Relaxed structures: I4/mcm Mo5Si3(101) on P4/ncc Sr3SiO5(110)

2 cells of Mo5Si3(101) on 1 of Sr3SiO5(110), with [010] along [1-10]; the film is strained by +1.3% and −0.2% in the plane and −0.3% along its normal. The learned potential PET-MAD placed the film on the substrate, for up to three pairs of terminations. DFT then relaxed up to 6 Å on each side of the interface, with the rest of the substrate held and the rest of the film rigid, and the same atoms of each slab alone.

The slab of P4/ncc Sr3SiO5(110) alone (80 O, 16 Si and 48 Sr atoms), relaxed in r2SCAN+rVV10:
144
Lattice="9.7616 0 0 0 10.7872 0 0 0 33.6" pbc="T T F"
Sr 5.077 8.151 6.551
O 7.12 8.698 6.942
O 7.098 2.834 7.083
Sr 7.771 0.193 7.233
Sr 7.636 5.139 7.389
Sr 4.956 2.614 7.722
O 5.276 6.203 7.957
O 4.321 9.67 8.152
O 0.051 0.911 8.258
O 0.006 4.439 8.291
O 6.069 0.807 8.932
O 3.73 4.256 9.127
Si 4.945 5.325 9.321
Si 4.733 10.724 9.34
Sr 8.052 2.581 9.527
Sr 1.747 2.79 9.48
O 8.455 6.396 9.528
Sr 6.831 8.172 9.468
Si 0.106 0.001 9.604
O 3.62 1.11 9.619
O 6.244 4.34 9.604
Si 9.751 5.402 9.598
Sr 2.94 8.051 9.622
O 1.29 9.719 9.787
O 8.436 10.006 9.793
O 1.313 6.277 9.912
O 4.702 6.388 10.537
O 5.005 9.794 10.662
O 0.271 1.13 10.79
O 9.517 4.33 10.827
Sr 4.853 2.706 11.279
Sr 9.745 8.091 11.258
Sr 2.423 0.048 11.879
O 7.274 2.366 11.882
O 2.456 3 11.901
Sr 7.34 5.355 11.855
O 7.282 7.873 11.934
Sr 2.447 5.46 11.986
O 2.506 8.277 11.988
Sr 7.285 10.704 11.969
Sr 0 2.697 12.552
Sr 4.881 8.09 12.552
O 4.632 0.995 13.088
O 5.129 4.399 13.088
O 0.248 6.388 13.088
O 9.513 9.792 13.088
O 1.274 0.995 14.113
O 8.488 4.399 14.113
O 3.607 6.388 14.113
O 6.154 9.792 14.113
Si 0 0 14.361
Si 4.881 0 14.361
Sr 3.071 2.697 14.361
Sr 6.69 2.697 14.361
Si 0 5.394 14.361
Si 4.881 5.394 14.361
Sr 1.81 8.09 14.361
Sr 7.952 8.09 14.361
O 8.488 0.995 14.61
O 1.274 4.399 14.61
O 6.154 6.388 14.61
O 3.607 9.792 14.61
O 5.129 0.995 15.635
O 4.632 4.399 15.635
O 9.513 6.388 15.635
O 0.248 9.792 15.635
Sr 0 2.697 16.171
Sr 4.881 8.09 16.171
Sr 7.321 0.075 16.802
O 2.44 2.415 16.802
O 7.321 2.979 16.802
Sr 2.44 5.318 16.802
Sr 7.321 5.469 16.802
O 2.44 7.809 16.802
O 7.321 8.372 16.802
Sr 2.44 10.712 16.802
Sr 4.881 2.697 17.433
Sr 0 8.09 17.433
O 9.513 0.995 17.969
O 0.248 4.399 17.969
O 5.129 6.388 17.969
O 4.632 9.792 17.969
O 6.154 0.995 18.994
O 3.607 4.399 18.994
O 8.488 6.388 18.994
O 1.274 9.792 18.994
Si 0 0 19.242
Si 4.881 0 19.242
Sr 1.81 2.697 19.242
Sr 7.952 2.697 19.242
Si 0 5.394 19.242
Si 4.881 5.394 19.242
Sr 3.071 8.09 19.242
Sr 6.69 8.09 19.242
O 3.607 0.995 19.491
O 6.154 4.399 19.491
O 1.274 6.388 19.491
O 8.488 9.792 19.491
O 0.248 0.995 20.516
O 9.513 4.399 20.516
O 4.632 6.388 20.516
O 5.129 9.792 20.516
Sr 4.885 2.696 20.988
Sr 0.024 8.113 21.076
Sr 2.419 5.487 21.637
O 7.393 7.923 21.621
Sr 7.314 10.712 21.611
Sr 2.475 0.041 21.748
O 7.335 2.402 21.693
O 2.403 3.01 21.709
Sr 7.302 5.353 21.708
O 2.414 8.299 21.686
Sr 9.738 2.687 22.307
Sr 4.869 8.09 22.356
O 4.657 1.067 22.765
O 5.131 4.267 22.783
O 0.114 6.403 22.933
O 9.61 9.802 23.066
O 6.197 9.902 23.709
O 3.568 6.18 23.825
O 6.188 6.445 23.809
Si 4.877 0.002 24.005
O 1.358 1.071 24.032
Sr 3.184 2.825 24.038
O 8.51 4.282 23.982
Si 4.996 5.381 23.99
Sr 7.839 8.119 23.968
Sr 6.618 2.599 24.077
Sr 1.948 8.01 24.149
O 3.572 9.802 24.071
Si 9.625 5.455 24.242
Si 0.066 0.067 24.295
O 8.605 1.128 24.483
O 1.211 4.582 24.602
O 4.881 0.978 25.307
O 4.939 4.454 25.325
O 9.239 6.498 25.454
O 0.409 9.963 25.651
Sr 0.077 2.799 25.818
Sr 2.738 0.3 26.181
Sr 2.89 5.188 26.329
O 2.203 2.6 26.544
O 2.224 7.455 26.68
Sr 0.182 8.023 27.054
